Relaxed point defects in BaGeGa2S6 (P1)

Each is one defect in a periodic cell, named by the atoms that it adds and removes. Nearby atoms may have rearranged, and its site needn't be the most stable one. Unless it was free, the lattice is the bulk crystal's, which may come from another functional.

One S vacancy (Ba6Ga12Ge6S35, charge +2), relaxed in r2SCAN:
59
Lattice="0.226 7.6306 -6.0925 -3.5146 3.5402 11.9475 11.3481 -1.3757 6.2817" pbc="T T T"
S 1.266 7.734 -2.765
S 2.013 4.772 -0.861
Ba 5.419 6.561 -0.01
S 3.148 1.541 0.748
S 2.155 7.812 0.675
Ga 2.132 3.57 1.088
Ga 8.158 4.088 1.219
S 6.305 3.009 1.521
S -1.051 9.363 1.528
S -0.032 3.095 1.609
S 3.304 4.956 2.473
S 9.607 4.947 2.629
Ge 3.172 0.592 2.748
Ge 2.167 6.865 2.677
Ga 8.404 6.925 2.795
S 0.019 6.381 3.216
S 6.28 6.433 3.32
Ge -1.015 8.361 3.502
Ge 0.046 2.108 3.579
Ga 6.395 2.149 3.621
Ga 5.35 8.483 3.555
S 3.188 7.941 4.312
S 4.225 1.68 4.358
S 10.526 1.65 4.631
S -0.203 9.664 5.119
S 0.867 3.414 5.171
S 7.201 3.454 5.24
Ba 10.113 4.919 6.124
Ba 4.338 5.019 6.063
S 0.854 6.44 6.677
S 7.197 6.477 6.828
S 8.242 0.26 6.856
Ga -0.21 8.416 7.043
Ga 0.895 2.183 7.108
Ga 6.147 8.464 7.11
Ga 7.214 2.255 7.197
S -2.399 7.922 7.524
S 5.029 1.875 7.641
S 3.981 8.032 7.566
S 0.952 9.816 8.438
S 2.021 3.608 8.493
S 8.379 3.579 8.639
Ge 0.872 5.515 8.687
Ga 7.132 5.465 8.841
S -1.257 4.975 9.238
S 5.025 5.033 9.518
Ge -2.269 6.955 9.513
Ga 4.023 7.035 9.58
S 1.863 6.594 10.328
S 8.293 6.552 10.544
S 9.345 0.29 10.611
S 4.887 8.46 11.149
S 5.894 2.16 11.352
Ba 2.814 3.451 11.83
Ba 9.055 3.415 11.937
Ba 8.037 9.741 12.143
S 7.204 2.159 14.61
S 3.733 3.621 15.135
Ga 5.885 3.732 15.309

One S vacancy (Ba6Ga12Ge6S35, charge -2), loosely relaxed in r2SCAN:
59
Lattice="0.226 7.6306 -6.0925 -3.5146 3.5402 11.9475 11.3481 -1.3757 6.2817" pbc="T T T"
S 1.366 7.815 -2.989
Ge 1.196 3.513 -2.052
S 1.544 5.317 -0.816
Ba 5.521 6.41 -0.2
S 2.297 7.859 0.709
Ga 1.872 3.753 0.856
Ga 8.435 3.555 1.162
S 6.267 3.102 1.627
S -0.947 9.444 1.604
S -0.176 3.19 1.675
Ge 3.325 0.852 2.346
S 3.221 4.832 2.348
S 9.639 4.87 2.593
Ge 2.192 6.807 2.641
Ga 8.385 6.752 2.781
S 0.02 6.397 3.154
S 6.259 6.275 3.318
S 7.307 0.093 3.362
Ge 0.05 2.038 3.554
Ga 5.356 8.317 3.569
Ge -0.941 8.403 3.559
Ga 6.318 2.115 3.661
S 3.211 7.795 4.332
S 4.21 1.612 4.372
S 10.381 1.702 4.609
S 0.802 3.364 5.182
S -0.19 9.646 5.229
S 7.123 3.434 5.335
Ba 9.904 4.907 6.011
Ba 11.027 -1.263 6.134
Ba 4.204 4.99 6.155
S 1.098 6.378 6.648
S 8.193 0.193 6.893
S 7.24 6.507 6.891
Ga 0.049 8.295 7.126
Ga 1.026 2.205 7.176
Ga 6.237 8.516 7.188
Ga 7.197 2.204 7.253
S 4.066 8.102 7.572
S 5.047 1.742 7.681
S -2.073 7.463 7.735
S 2.207 3.571 8.471
S 0.972 9.855 8.459
S 8.353 3.561 8.691
Ge 0.591 5.298 8.691
Ga 7.158 5.483 8.897
S 5.02 5.023 9.374
Ga 3.969 7.033 9.567
S 1.879 6.545 10.283
S 9.32 0.226 10.578
S 8.359 6.545 10.59
S 4.893 8.334 11.202
S 5.959 2.03 11.297
S -1.215 5.606 11.273
Ba 8.984 3.427 11.98
Ba 3.08 3.684 11.954
S 5.993 5.117 12.778
S 7.249 2.268 14.641
Ga 5.925 4.117 14.79

One S vacancy (Ba6Ga12Ge6S35, charge -1, atomic moments summing to 0.6 μB), loosely relaxed in r2SCAN:
59
Lattice="0.226 7.6306 -6.0925 -3.5146 3.5402 11.9475 11.3481 -1.3757 6.2817" pbc="T T T"
S 1.367 7.821 -2.953
Ge 1.137 3.528 -2.125
S 1.577 5.291 -0.868
Ba 5.519 6.466 -0.152
S 2.26 7.879 0.703
Ga 1.931 3.705 0.773
Ga 8.436 3.552 1.183
S 6.268 3.101 1.642
S -0.113 3.161 1.62
S -0.982 9.468 1.631
S 3.249 4.829 2.274
Ge 3.304 0.874 2.371
S 9.638 4.879 2.602
Ge 2.177 6.78 2.615
Ga 8.386 6.761 2.792
S 0.013 6.375 3.166
S 6.257 6.279 3.334
S 7.287 0.082 3.394
Ge 0.065 2.058 3.543
Ga 5.335 8.309 3.578
Ge -0.945 8.385 3.566
Ga 6.306 2.113 3.672
S 3.188 7.741 4.331
S 4.197 1.634 4.388
S 10.348 1.715 4.602
S 0.801 3.402 5.182
S -0.176 9.619 5.24
S 7.13 3.429 5.335
Ba 9.925 4.907 5.996
Ba 11.011 -1.267 6.129
Ba 4.304 4.966 6.09
S 1.079 6.402 6.738
S 8.179 0.197 6.903
S 7.249 6.511 6.867
Ga 0.96 2.212 7.147
Ga -0.037 8.348 7.175
Ga 6.24 8.511 7.186
Ga 7.183 2.203 7.256
S 4.067 8.085 7.581
S 5.02 1.761 7.701
S -2.138 7.458 7.663
S 0.951 9.865 8.493
S 2.144 3.535 8.56
S 8.369 3.55 8.668
Ge 0.892 5.418 8.758
Ga 7.18 5.475 8.866
S 5.042 5.009 9.351
Ga 4.082 7.04 9.579
S 1.973 6.56 10.368
S 9.333 0.256 10.567
S 8.348 6.54 10.579
S -1.219 5.569 11.086
S 4.903 8.35 11.229
S 5.92 2.031 11.301
Ba 8.86 3.4 11.911
Ba 3.08 3.612 12.094
S 5.966 5.104 12.78
S 7.229 2.267 14.649
Ga 5.897 4.108 14.794

One Ba vacancy (Ba5Ga12Ge6S36, charge -2), relaxed in r2SCAN:
59
Lattice="0.226 7.6306 -6.0925 -3.5146 3.5402 11.9475 11.3481 -1.3757 6.2817" pbc="T T T"
S 1.257 7.773 -2.747
S 2.079 4.764 -0.857
Ba 5.628 6.419 0.002
S 2.144 7.825 0.683
S 3.252 1.589 0.797
Ga 2.129 3.537 1.076
Ga 8.504 3.624 1.195
S -1.071 9.354 1.52
S -0.022 3.176 1.628
S 6.305 3.17 1.625
S 3.279 4.968 2.462
S 9.572 4.895 2.733
Ge 2.123 6.861 2.676
Ge 3.146 0.613 2.763
Ga 8.429 6.821 2.761
S -0.02 6.371 3.18
S 6.265 6.378 3.319
S 7.284 0.099 3.391
Ge -1.021 8.379 3.513
Ga 5.297 8.386 3.54
Ge 0.008 2.119 3.553
Ga 6.359 2.139 3.619
S 3.148 7.91 4.327
S 4.204 1.66 4.405
S 10.544 1.692 4.564
S -0.084 9.641 5.06
S 0.806 3.428 5.181
S 7.115 3.431 5.318
Ba 10.05 4.822 5.971
Ba 4.327 5.078 6.022
S 0.889 6.478 6.702
S 7.203 6.5 6.809
S 8.224 0.243 6.877
Ga -0.18 8.485 7.013
Ga 0.862 2.19 7.102
Ga 6.178 8.516 7.135
Ga 7.159 2.181 7.24
S -2.324 8.009 7.544
S 4.967 1.801 7.649
S 4.001 8.06 7.576
S 0.979 9.862 8.431
S 2.001 3.602 8.493
S 8.346 3.546 8.639
Ge 0.848 5.509 8.688
Ga 7.167 5.473 8.821
S -1.256 4.984 9.255
S 5.01 5.012 9.326
Ge -2.273 6.983 9.505
Ga 4.085 7.054 9.601
S 1.903 6.564 10.317
S 8.297 6.535 10.535
S 9.31 0.312 10.585
S 4.883 8.375 11.218
S 5.864 2.079 11.277
Ba 8.814 3.544 12.053
Ba 3.082 3.737 12.053
S 5.96 5.129 12.828
S 7.165 2.199 14.593
Ga 5.936 4.07 14.843

One Ga vacancy (Ba6Ga11Ge6S36, charge -3), loosely relaxed in r2SCAN:
59
Lattice="0.226 7.6306 -6.0925 -3.5146 3.5402 11.9475 11.3481 -1.3757 6.2817" pbc="T T T"
S 1.274 7.807 -2.736
S 2.018 4.823 -0.874
Ba -0.924 6.009 -0.104
Ba 0.062 0.316 0.06
Ba 5.288 6.185 0.172
S 3.291 1.405 0.729
S 2.085 7.818 0.721
Ga 8.457 3.619 1.195
S -1.108 9.344 1.54
S 0.1 3.111 1.573
S 6.277 3.196 1.669
S 9.646 4.933 2.625
S 3.259 5.051 2.61
Ge 3.197 0.594 2.692
Ga 8.423 6.835 2.848
Ge 2.195 6.887 2.757
S 0.015 6.389 3.281
S 7.263 0.087 3.37
S 6.267 6.405 3.385
Ge 0.002 2.191 3.481
Ge -1.048 8.341 3.514
Ga 5.323 8.449 3.579
Ga 6.32 2.113 3.654
S 3.133 8.157 4.335
S 4.193 1.615 4.415
S 10.55 1.655 4.52
S -0.27 9.706 5.089
S 0.765 3.444 5.2
S 7.175 3.413 5.295
Ba 4.314 5.125 5.808
S 0.914 6.489 6.696
S 7.228 6.486 6.791
S 8.189 0.157 6.891
Ga -0.166 8.486 7.045
Ga 0.826 2.195 7.098
Ga 6.197 8.477 7.146
Ga 7.196 2.161 7.2
S -2.34 7.96 7.43
S 5.01 1.766 7.644
S 4.017 8.044 7.561
S 1.957 3.588 8.518
S 8.361 3.514 8.635
S 0.945 9.75 8.555
Ge 0.853 5.513 8.686
Ga 7.131 5.414 8.763
S -1.29 5.067 9.175
S 4.986 4.971 9.284
Ge -2.239 7.139 9.514
Ga 4.081 7.012 9.566
S 1.917 6.538 10.329
S 8.239 6.507 10.495
S 9.341 0.263 10.634
S 4.834 8.356 11.208
S 5.913 2.11 11.333
Ba 8.855 3.502 12.032
Ba 2.872 3.706 12.104
S 5.922 5.139 12.784
S 7.129 2.206 14.65
Ga 5.882 4.097 14.784

One Ga vacancy (Ba6Ga11Ge6S36, charge -2, atomic moments summing to 0.6 μB), relaxed in r2SCAN:
59
Lattice="0.226 7.6306 -6.0925 -3.5146 3.5402 11.9475 11.3481 -1.3757 6.2817" pbc="T T T"
S 1.228 7.686 -2.508
S 2.06 4.811 -0.852
Ba -0.954 6.122 -0.233
Ba 5.228 6.178 0.189
S 2.115 7.829 0.77
S 2.668 1.645 0.915
Ga 8.411 3.578 1.203
S -1.083 9.37 1.504
S 0.25 2.898 1.585
S 6.224 3.124 1.635
S 9.59 4.913 2.629
S 3.231 5.05 2.662
Ge 3.054 0.59 2.776
Ga 8.399 6.837 2.809
Ge 2.203 6.908 2.805
S 0.017 6.439 3.311
S 7.296 0.064 3.36
S 6.258 6.393 3.359
Ge -1.047 8.395 3.489
Ge 0.013 2.066 3.573
Ga 6.308 2.067 3.633
Ga 5.339 8.445 3.577
S 4.169 1.603 4.416
S 3.163 8.18 4.37
S 10.58 1.664 4.55
S -0.272 9.759 5.061
S 0.768 3.439 5.181
S 7.157 3.401 5.254
Ba 4.33 5.112 5.824
Ba 11.149 -1.309 6.181
S 0.933 6.522 6.677
S 7.254 6.472 6.789
S 8.207 0.175 6.869
Ga -0.175 8.509 6.986
Ga 0.864 2.214 7.101
Ga 7.208 2.182 7.179
Ga 6.233 8.465 7.161
S -2.329 7.993 7.451
S 4.049 8.038 7.573
S 5.032 1.785 7.651
S 0.988 9.899 8.356
S 1.999 3.627 8.484
S 8.431 3.512 8.591
Ge 0.875 5.541 8.667
Ga 7.178 5.402 8.762
S -1.26 5.077 9.164
S 5.03 4.968 9.305
Ge -2.21 7.136 9.527
Ga 4.097 7.003 9.572
S 1.922 6.546 10.331
S 8.25 6.537 10.484
S 9.297 0.297 10.601
S 4.823 8.344 11.233
S 5.987 2.085 11.333
Ba 3.15 3.672 12.015
Ba 8.925 3.537 12.055
S 5.976 5.144 12.808
S 7.154 2.207 14.671
Ga 5.914 4.109 14.814

One Ge vacancy (Ba6Ga12Ge5S36, charge -4), loosely relaxed in r2SCAN:
59
Lattice="0.226 7.6306 -6.0925 -3.5146 3.5402 11.9475 11.3481 -1.3757 6.2817" pbc="T T T"
S 1.092 7.739 -2.569
S 2.037 4.771 -0.835
Ba 5.36 6.744 -0.417
Ba 0.191 0.067 0.312
S 2.161 7.82 0.649
S 3.009 1.468 0.656
Ga 2.165 3.4 1.085
Ga 8.369 3.587 1.127
S -1.041 9.337 1.547
S -0.056 3.141 1.68
S 6.233 3.21 1.67
S 3.251 4.93 2.466
S 9.562 4.897 2.573
Ge 2.18 6.847 2.65
Ga 8.336 6.799 2.776
S 0.029 6.362 3.184
S 6.201 6.36 3.312
S 7.266 0.199 3.451
Ge -0.992 8.332 3.523
Ge -0.071 2.02 3.614
Ga 5.348 8.424 3.574
Ga 6.284 2.263 3.736
S 3.155 7.954 4.281
S 4.248 1.99 4.487
S 10.591 1.619 4.578
S -0.181 9.608 5.138
S 0.633 3.452 5.205
S 7.447 3.467 5.328
Ba 10.301 5 5.832
Ba 4.477 4.864 5.914
S 0.933 6.384 6.663
S 7.28 6.519 6.822
S 8.258 0.193 6.878
Ga 0.89 2.196 7.071
Ga 6.169 8.486 7.14
Ga 7.314 2.219 7.23
Ga -0.005 8.427 7.174
S -2.254 7.961 7.522
S 4.009 8.024 7.532
S 5.116 1.817 7.671
S 2.018 3.514 8.532
S 0.993 9.802 8.48
S 8.407 3.576 8.707
Ge 0.907 5.445 8.658
Ga 7.167 5.463 8.799
S -1.262 4.979 9.106
S 5.035 4.99 9.297
Ge -2.232 6.99 9.509
Ga 4.051 7.008 9.536
S 1.907 6.486 10.317
S 8.298 6.546 10.535
S 9.134 0.385 10.561
S 4.83 8.351 11.162
S 5.847 2.106 11.338
Ba 8.784 3.502 12.048
Ba 2.494 3.74 12.422
S 5.929 5.134 12.816
S 7.112 2.199 14.657
Ga 5.89 4.103 14.819

One Ge vacancy (Ba6Ga12Ge5S36, charge -3, atomic moments summing to 0.6 μB), relaxed in r2SCAN:
59
Lattice="0.226 7.6306 -6.0925 -3.5146 3.5402 11.9475 11.3481 -1.3757 6.2817" pbc="T T T"
Ba 0.48 7.641 -5.692
S 1.081 7.692 -2.524
S 2.067 4.739 -0.765
Ba 5.43 6.56 -0.433
S 2.146 7.808 0.684
S 3.181 1.488 1.088
Ga 8.397 3.619 1.114
Ga 2.174 3.423 1.176
S -1.067 9.331 1.548
S 6.255 3.207 1.615
S -0.035 3.086 1.704
S 3.212 4.96 2.547
S 9.558 4.932 2.571
Ge 2.129 6.873 2.69
Ga 8.332 6.841 2.757
S -0.014 6.367 3.224
S 6.178 6.393 3.234
S 7.299 0.208 3.429
Ge -1.018 8.357 3.536
Ga 5.29 8.446 3.477
Ge -0.075 1.978 3.653
Ga 6.299 2.252 3.656
S 4.188 1.901 4.304
S 3.148 7.984 4.292
S 10.595 1.62 4.615
S 0.656 3.421 5.219
S -0.182 9.608 5.158
S 7.336 3.501 5.269
Ba 10.239 4.995 5.844
Ba 4.41 4.966 5.892
S 0.898 6.333 6.694
S 7.243 6.526 6.772
S 8.247 0.227 6.853
Ga 0.869 2.181 7.106
Ga 6.168 8.514 7.067
Ga 7.269 2.24 7.165
Ga 0.028 8.412 7.181
S 5.055 1.83 7.537
S 4.016 8.052 7.516
S -2.22 7.91 7.552
S 1.05 9.798 8.445
S 2.002 3.506 8.565
S 8.385 3.596 8.626
Ge 0.914 5.442 8.71
Ga 7.135 5.48 8.76
S -1.222 4.977 9.303
S 5.005 5.008 9.259
Ga 4.06 7.035 9.525
Ge -2.222 6.987 9.561
S 1.934 6.501 10.348
S 8.266 6.551 10.512
S 9.115 0.396 10.565
S 4.871 8.376 11.143
S 5.814 2.132 11.247
Ba 8.783 3.517 11.992
Ba 2.685 3.637 12.349
S 5.928 5.151 12.814
S 7.135 2.216 14.571
Ga 5.935 4.119 14.822

One interstitial S atom (Ba6Ga12Ge6S37, charge -2), loosely relaxed in r2SCAN:
61
Lattice="0.226 7.6306 -6.0925 -3.5146 3.5402 11.9475 11.3481 -1.3757 6.2817" pbc="T T T"
S 1.347 7.241 -3.408
S 2.079 4.734 -0.717
Ba 5.624 6.464 -0.127
S 3.286 1.562 0.724
S 2.851 7.416 0.918
Ga 2.119 3.444 1.233
Ga 8.377 3.628 1.287
S -1.227 9.518 1.582
S -0.06 2.901 1.703
S 6.206 3.188 1.654
Ge 3.106 0.421 2.638
S 9.579 4.98 2.656
Ge 2.285 6.654 2.799
Ga 8.296 6.861 2.75
S 0.003 6.466 2.947
S 2.995 4.554 3.029
S 6.151 6.344 3.213
S 7.258 0.113 3.427
Ge -0.985 8.399 3.452
Ga 5.221 8.368 3.518
Ga 6.231 2.122 3.642
Ge -0.249 2.421 3.88
S 4.107 1.525 4.347
S 3.162 7.84 4.457
S 10.601 1.636 4.654
S -0.177 9.634 5.103
S 0.966 1.077 5.199
S 7.115 3.452 5.248
S -0.007 4.183 5.247
Ba 10.163 5.145 5.932
Ba 4.323 5.044 6.106
S 8.227 0.251 6.843
Ga 0.551 2.593 6.819
S 7.184 6.503 6.786
S 1.152 6.564 6.814
Ga -0.132 8.426 7.058
Ga 7.236 2.263 7.197
Ga 6.16 8.493 7.177
S -2.242 7.695 7.511
S 5.073 1.878 7.66
S 4.032 8.038 7.679
S 1.998 3.522 8.32
S 1.174 9.803 8.297
S 8.449 3.615 8.57
Ge 0.961 5.471 8.701
Ga 7.177 5.47 8.781
S -1.151 4.939 9.289
S 5.068 4.965 9.395
Ge -2.178 6.922 9.596
Ga 4.128 6.992 9.652
S 1.985 6.449 10.403
S 8.296 6.582 10.489
S 8.965 0.439 10.567
S 5.723 2.056 11.327
S 4.934 8.329 11.275
Ba 8.414 3.564 11.931
Ba 7.899 9.802 12.021
Ba 2.98 3.683 12.128
S 5.873 5.168 12.914
S 7.101 2.23 14.67
Ga 5.891 4.124 14.912

One interstitial S atom (Ba6Ga12Ge6S37, charge -1, atomic moments summing to 0.6 μB), relaxed in r2SCAN:
61
Lattice="0.226 7.6306 -6.0925 -3.5146 3.5402 11.9475 11.3481 -1.3757 6.2817" pbc="T T T"
S 1.488 7.195 -3.434
S 0.952 8.313 -1.378
S 2.073 4.766 -0.758
Ba 5.501 6.478 -0.002
S 3.319 1.635 0.694
S 2.441 7.799 1.011
Ga 2.11 3.5 1.192
Ga 8.415 3.645 1.307
S -1.097 9.294 1.496
S -0.057 2.903 1.648
S 6.244 3.199 1.683
Ge 3.256 0.453 2.566
S 9.598 5.036 2.687
S 3.144 4.804 2.756
Ga 8.285 6.902 2.764
Ge 2.158 6.8 2.91
S -0.036 6.363 3.245
S 6.158 6.372 3.271
S 7.282 0.12 3.435
Ge -1.025 8.357 3.484
Ga 5.259 8.411 3.597
Ga 6.252 2.116 3.657
Ge -0.327 2.375 3.792
S 4.086 1.525 4.347
S 3.184 7.886 4.536
S 10.611 1.676 4.616
S -0.2 9.662 5.069
S 7.048 3.46 5.292
S 0.342 3.832 5.316
Ba 9.946 4.973 5.977
Ba 4.259 5.072 6.157
S 8.179 0.259 6.842
S 1.118 6.497 6.765
S 7.152 6.501 6.817
Ga 0.822 2.124 6.9
Ga -0.048 8.426 6.997
Ga 7.189 2.26 7.234
Ga 6.169 8.51 7.197
S -2.195 7.778 7.483
S 5.025 1.859 7.701
S 4.036 8.066 7.689
S 1.275 9.822 8.208
S 2.003 3.503 8.413
S 8.394 3.611 8.623
Ge 0.949 5.442 8.689
Ga 7.135 5.477 8.818
S -1.192 4.959 9.241
S 5.024 4.988 9.416
Ge -2.173 6.964 9.55
Ga 4.092 7.021 9.658
S 1.937 6.497 10.372
S 8.256 6.596 10.513
S 8.891 0.566 10.557
S 4.861 8.364 11.302
S 5.804 2.107 11.365
Ba 8.654 3.566 12.026
Ba 3.067 3.749 12.049
Ba 7.808 9.796 11.952
S 5.948 5.203 12.907
S 7.14 2.23 14.681
Ga 5.91 4.129 14.884

One interstitial Ba atom (Ba7Ga12Ge6S36, charge +2), relaxed in r2SCAN:
61
Lattice="0.226 7.6306 -6.0925 -3.5146 3.5402 11.9475 11.3481 -1.3757 6.2817" pbc="T T T"
S 1.099 7.587 -2.662
S 2.425 4.54 -0.884
Ba 5.567 6.485 -0.126
Ba -0.032 5.752 0.479
S 3.205 1.254 0.749
S 2.334 7.767 0.827
Ga 8.372 3.683 1.047
Ga 2.416 3.325 1.09
S -1.074 8.972 1.399
S 0.2 2.871 1.547
S 6.185 3.276 1.482
S 9.656 5.157 2.251
Ga 8.481 7.127 2.332
S 3.385 4.837 2.538
Ge 3.021 0.347 2.777
Ge 2.336 6.784 2.823
S 6.464 6.495 3.147
S 7.164 0.207 3.289
Ga 6.038 2.13 3.399
S 0.196 6.268 3.476
Ge -1.007 8.189 3.491
Ge 0.045 2.037 3.596
Ga 5.413 8.444 3.605
S 3.974 1.577 4.298
S 3.315 7.827 4.455
S 10.538 1.885 4.594
S -0.189 9.574 5.01
Ba 8.609 5.363 5.096
S 0.812 3.321 5.223
S 6.435 3.467 5.163
Ba 3.907 5.037 6.259
S 8.198 0.477 6.467
S 0.795 6.3 6.704
S 6.812 6.723 6.939
Ga 7.034 2.326 7.047
Ga -0.14 8.359 6.973
Ga 0.847 2.053 7.111
Ga 5.877 8.733 7.238
S -2.318 7.999 7.51
S 3.733 8.177 7.614
S 4.957 1.831 7.719
S 8.4 3.748 8.202
S 0.939 9.679 8.461
S 1.864 3.452 8.582
Ge 0.783 5.399 8.728
Ga 7.046 5.49 8.793
S -1.39 4.938 9.19
S 4.93 4.998 9.379
Ge -2.254 7.009 9.475
Ga 3.964 7.037 9.535
S 9.215 0.628 10.251
S 1.839 6.449 10.336
S 8.288 6.424 10.518
S 4.826 8.413 11.076
S 5.876 2.191 11.34
Ba 7.95 9.698 11.738
Ba 3.027 3.753 11.964
Ba 8.789 3.51 12.144
S 5.934 5.248 12.817
S 6.979 2.351 14.695
Ga 5.798 4.296 14.839

One interstitial Ga atom (Ba6Ga13Ge6S36, charge +3), relaxed in r2SCAN:
61
Lattice="0.226 7.6306 -6.0925 -3.5146 3.5402 11.9475 11.3481 -1.3757 6.2817" pbc="T T T"
S 1.116 7.723 -2.904
S 2.096 4.815 -0.862
Ba 5.447 6.365 -0.195
Ba -0.909 6.362 -0.015
S 3.231 1.556 0.74
S 2.174 7.866 0.722
Ga 8.542 3.472 1.074
Ga 2.211 3.577 1.079
S -1.069 9.379 1.509
S 0.039 3.177 1.587
S 6.311 3.278 1.866
S 3.341 4.982 2.497
Ge 3.046 0.502 2.678
Ge 2.176 6.87 2.696
Ga 8.61 7.079 2.664
S 9.395 4.846 2.868
S 6.391 6.57 3.054
S 0.043 6.384 3.257
S 7.245 -0.046 3.379
Ge -1.005 8.374 3.482
Ge 0.072 2.166 3.551
Ga 7.231 4.569 3.558
Ga 5.239 8.533 3.616
Ga 6.122 1.816 3.66
S 3.992 1.552 4.369
S 3.186 7.897 4.388
S 10.513 1.708 4.561
S -0.165 9.674 5.067
S 0.877 3.432 5.186
S 6.708 3.335 5.315
Ba 4 5.037 6.259
S 8.381 0.323 6.734
S 7.209 6.425 6.72
S 0.857 6.426 6.754
Ga -0.201 8.429 6.987
Ga 0.87 2.228 7.136
Ga 6.201 8.417 7.134
Ga 7.286 2.193 7.385
S -2.382 8.042 7.497
S 5.081 1.77 7.648
S 4.02 8.043 7.615
S 0.945 9.805 8.383
S 1.974 3.605 8.593
S 8.464 3.606 8.62
Ge 0.872 5.544 8.792
Ga 7.15 5.464 8.76
S -1.291 5.074 9.249
S 5.04 4.989 9.385
Ge -2.302 7.078 9.487
Ga 4.116 7.023 9.617
S 1.951 6.589 10.418
S 8.291 6.567 10.476
S 9.364 0.36 10.578
S 5.953 2.069 11.329
S 4.917 8.379 11.28
Ba 2.991 3.44 11.992
Ba 8.913 3.546 12.07
S 5.91 5.015 12.799
S 7.136 2.173 14.638
Ga 5.893 4.05 14.843
Ba 7.886 2.258 17.836

One interstitial Ga atom (Ba6Ga13Ge6S36, charge +1), loosely relaxed in r2SCAN:
61
Lattice="0.226 7.6306 -6.0925 -3.5146 3.5402 11.9475 11.3481 -1.3757 6.2817" pbc="T T T"
S 1.156 7.696 -2.807
S 2.269 4.666 -0.919
Ba 5.593 6.426 -0.124
Ba -0.511 6.038 0.08
S 3.194 1.426 0.72
S 2.222 7.8 0.726
Ga 2.301 3.478 1.052
Ga 8.444 3.638 1.115
S -1.103 9.205 1.44
S 0.111 3.083 1.544
S 6.25 3.243 1.554
S 9.707 5.01 2.407
S 3.379 4.928 2.467
Ga 8.578 6.971 2.536
Ge 3.078 0.483 2.727
Ge 2.231 6.821 2.72
S 0.087 6.321 3.299
S 6.52 6.373 3.338
S 7.212 0.178 3.355
Ge 0.057 2.125 3.546
Ga 6.152 2.142 3.497
Ge -1.016 8.294 3.463
Ga 5.391 8.341 3.652
S 4.058 1.617 4.322
S 3.234 7.827 4.393
S 10.561 1.723 4.579
Ga 8.093 5.358 5.04
S -0.192 9.626 5.032
S 0.849 3.382 5.191
S 6.583 3.436 5.311
Ba 3.962 5.05 6.181
S 8.247 0.344 6.653
S 0.833 6.368 6.689
S 6.941 6.6 6.9
Ga -0.146 8.409 6.981
Ga 0.837 2.128 7.1
Ga 7.126 2.236 7.2
Ga 5.964 8.61 7.219
S -2.316 7.99 7.493
S 3.803 8.122 7.604
S 5.013 1.65 7.727
S 0.971 9.783 8.4
S 1.937 3.514 8.538
S 8.368 3.612 8.498
Ge 0.819 5.442 8.704
Ga 7.07 5.433 8.813
S -1.331 4.949 9.179
S 4.931 4.97 9.359
Ge -2.258 6.986 9.455
Ga 3.988 7.013 9.552
S 1.843 6.498 10.34
S 9.301 0.493 10.405
S 8.285 6.496 10.496
S 4.853 8.362 11.124
S 5.86 2.119 11.346
Ba 7.893 9.749 11.824
Ba 8.787 3.491 12.035
Ba 3.03 3.736 11.997
S 5.943 5.166 12.806
S 7.036 2.251 14.674
Ga 5.851 4.187 14.823

One interstitial Ga atom (Ba6Ga13Ge6S36, charge +2, atomic moments summing to 0.6 μB), loosely relaxed in r2SCAN:
61
Lattice="0.226 7.6306 -6.0925 -3.5146 3.5402 11.9475 11.3481 -1.3757 6.2817" pbc="T T T"
S 1.153 7.704 -2.846
S 2.219 4.717 -0.891
Ba 5.57 6.385 -0.212
Ba -0.618 6.145 -0.006
S 3.176 1.459 0.707
S 2.208 7.809 0.709
Ga 2.261 3.505 1.067
Ga 8.417 3.588 1.189
S -1.099 9.26 1.457
S 0.066 3.111 1.555
S 6.214 3.211 1.555
S 3.354 4.936 2.486
Ga 8.569 7.011 2.553
Ge 3.08 0.5 2.702
S 9.505 4.928 2.725
Ge 2.206 6.83 2.703
S 0.064 6.322 3.261
S 6.443 6.428 3.265
S 7.232 0.132 3.362
Ge 0.052 2.13 3.542
Ga 6.153 2.084 3.47
Ge -1.009 8.304 3.459
Ga 5.311 8.414 3.64
S 4.063 1.61 4.323
S 3.194 7.859 4.387
S 10.567 1.695 4.589
Ga 7.798 5.372 4.853
S -0.202 9.64 5.031
S 0.842 3.386 5.191
S 6.661 3.401 5.285
Ba 3.93 5.009 6.177
S 8.275 0.309 6.654
S 0.835 6.389 6.686
S 7.056 6.54 6.844
Ga -0.16 8.423 6.977
Ga 0.846 2.145 7.114
Ga 7.172 2.211 7.234
Ga 6.036 8.582 7.17
S -2.334 8.017 7.504
S 3.898 8.073 7.614
S 5.03 1.662 7.678
S 0.979 9.801 8.379
S 1.952 3.542 8.544
S 8.422 3.573 8.505
Ge 0.849 5.481 8.71
Ga 7.12 5.383 8.811
S -1.299 4.989 9.203
S 4.981 4.957 9.342
Ge -2.256 7.012 9.471
Ga 4.081 7.014 9.591
S 1.902 6.536 10.335
S 9.305 0.415 10.467
S 8.288 6.492 10.478
S 4.922 8.347 11.217
S 5.892 2.124 11.325
Ba 7.958 9.75 11.831
Ba 3.031 3.727 11.991
Ba 8.858 3.509 12.09
S 5.957 5.158 12.828
S 7.071 2.214 14.664
Ga 5.877 4.147 14.828
